Relaxed crystal structures

Na2Si3O7 (Cmc21), relaxed in r2SCAN+rVV10:
{"group": "Cmc2_1", "cell": {"a": 20.604, "b": 6.487, "c": 4.871}, "sites": [["Na", "8b", 0.2064, 0.1492, 0.44], ["Si", "4a", 0, 0.1378, -0.0091], ["Si", "8b", 0.1358, 0.3578, -0.0238], ["O", "4a", 0, 0.0727, 0.3115], ["O", "8b", 0.0633, 0.2717, 0.9202], ["O", "8b", 0.1424, 0.4274, 0.3], ["O", "8b", 0.1918, 0.1971, 0.9136]]}

Na2Ge3O7 (Cmc21), relaxed in r2SCAN+rVV10:
{"group": "Cmc2_1", "cell": {"a": 21.685, "b": 6.64, "c": 4.959}, "sites": [["Na", "8b", 0.2091, 0.1472, 0.44], ["Ge", "4a", 0, 0.1397, -0.0155], ["Ge", "8b", 0.1368, 0.3533, 0.9747], ["O", "4a", 0, 0.0993, 0.332], ["O", "8b", 0.0637, 0.2736, 0.8751], ["O", "8b", 0.1435, 0.4051, 0.3252], ["O", "8b", 0.1959, 0.1914, 0.9052]]}

K2Ge3O7 (P-421m), relaxed in r2SCAN+rVV10:
{"group": "P-42_1m", "cell": {"a": 7.892, "c": 5.891}, "sites": [["K", "4e", 0.3441, 0.1559, 0.5131], ["Ge", "2a", 0, 0, 0], ["Ge", "4e", 0.1424, 0.3576, 0.9762], ["O", "2c", 0.5, 0, 0.1571], ["O", "4e", 0.1503, 0.3497, 0.2605], ["O", "8f", 0.0867, 0.1635, 0.8328]]}

Cs2Ge3O7 (P-421m), relaxed in r2SCAN+rVV10:
{"group": "P-42_1m", "cell": {"a": 7.943, "c": 6.728}, "sites": [["Cs", "4e", 0.3367, 0.1633, 0.5126], ["Ge", "2a", 0, 0, 0], ["Ge", "4e", 0.1412, 0.3588, 0.977], ["O", "2c", 0.5, 0, 0.1412], ["O", "4e", 0.1501, 0.3499, 0.2256], ["O", "8f", 0.0843, 0.1642, 0.8539]]}

K2Ge3O7 (Cmc21), relaxed in r2SCAN+rVV10:
{"group": "Cmc2_1", "cell": {"a": 22.237, "b": 7.199, "c": 5.172}, "sites": [["K", "8b", 0.1982, 0.139, 0.44], ["Ge", "4a", 0, 0.1249, 0.9747], ["Ge", "8b", 0.1268, 0.3671, 0.9758], ["O", "4a", 0, 0.0885, 0.3089], ["O", "8b", 0.0636, 0.2419, 0.8721], ["O", "8b", 0.1231, 0.4175, 0.3122], ["O", "8b", 0.1902, 0.2383, 0.9272]]}

K2Ge3O7 (C2/c), relaxed in r2SCAN+rVV10:
{"group": "C2/c", "cell": {"a": 8.33, "b": 11.457, "c": 8.319, "beta": 111.15}, "sites": [["K", "8f", 0.2119, 0.0361, -0.0307], ["Ge", "4e", 0, 0.2568, 0.25], ["Ge", "8f", 0.1129, 0.2753, 0.6368], ["O", "4e", 0, 0.3512, 0.75], ["O", "8f", 0.3251, 0.3362, 0.7297], ["O", "8f", 0.0301, 0.3463, 0.4303], ["O", "8f", 0.1102, 0.129, 0.633]]}

Ga2Si3O7 (Cmc21), relaxed in r2SCAN+rVV10:
{"group": "Cmc2_1", "cell": {"a": 23.683, "b": 5.616, "c": 4.938}, "sites": [["Ga", "8b", 0.214, 0.1201, 0.47], ["Si", "4a", 0, 0.1557, 0.9142], ["Si", "8b", 0.1221, 0.3501, 0.8702], ["O", "4a", 0, 0.0838, 0.2312], ["O", "8b", 0.0549, 0.312, 0.844], ["O", "8b", 0.138, 0.4184, 0.1824], ["O", "8b", 0.1578, 0.1242, 0.7676]]}

K2Ge3O7 (C2/c), relaxed in r2SCAN+rVV10:
{"group": "C2/c", "cell": {"a": 9.44, "b": 5.299, "c": 12.456, "beta": 105.74}, "sites": [["K", "8f", 0.1578, 0.6938, 0.1879], ["Ge", "4c", 0.25, 0.25, 0], ["Ge", "8f", 0.9612, 0.2106, 0.1113], ["O", "4e", 0, 0.3355, 0.25], ["O", "8f", 0.1371, 0.144, 0.0963], ["O", "8f", 0.3765, 0.4202, 0.1222], ["O", "8f", 0.3643, 0.9481, 0.0296]]}

K2Ge3O7 (P42/mnm), relaxed in r2SCAN+rVV10:
{"group": "P4_2/mnm", "cell": {"a": 7.865, "c": 11.955}, "sites": [["K", "4f", 0.3576, 0.3576, 0], ["K", "4g", 0.1783, 0.8217, 0], ["Ge", "4d", 0, 0.5, 0.25], ["Ge", "8j", 0.1404, 0.1404, 0.2287], ["O", "4e", 0, 0, 0.1575], ["O", "8j", 0.1433, 0.1433, 0.3685], ["O", "16k", 0.0841, 0.3389, 0.1633]]}
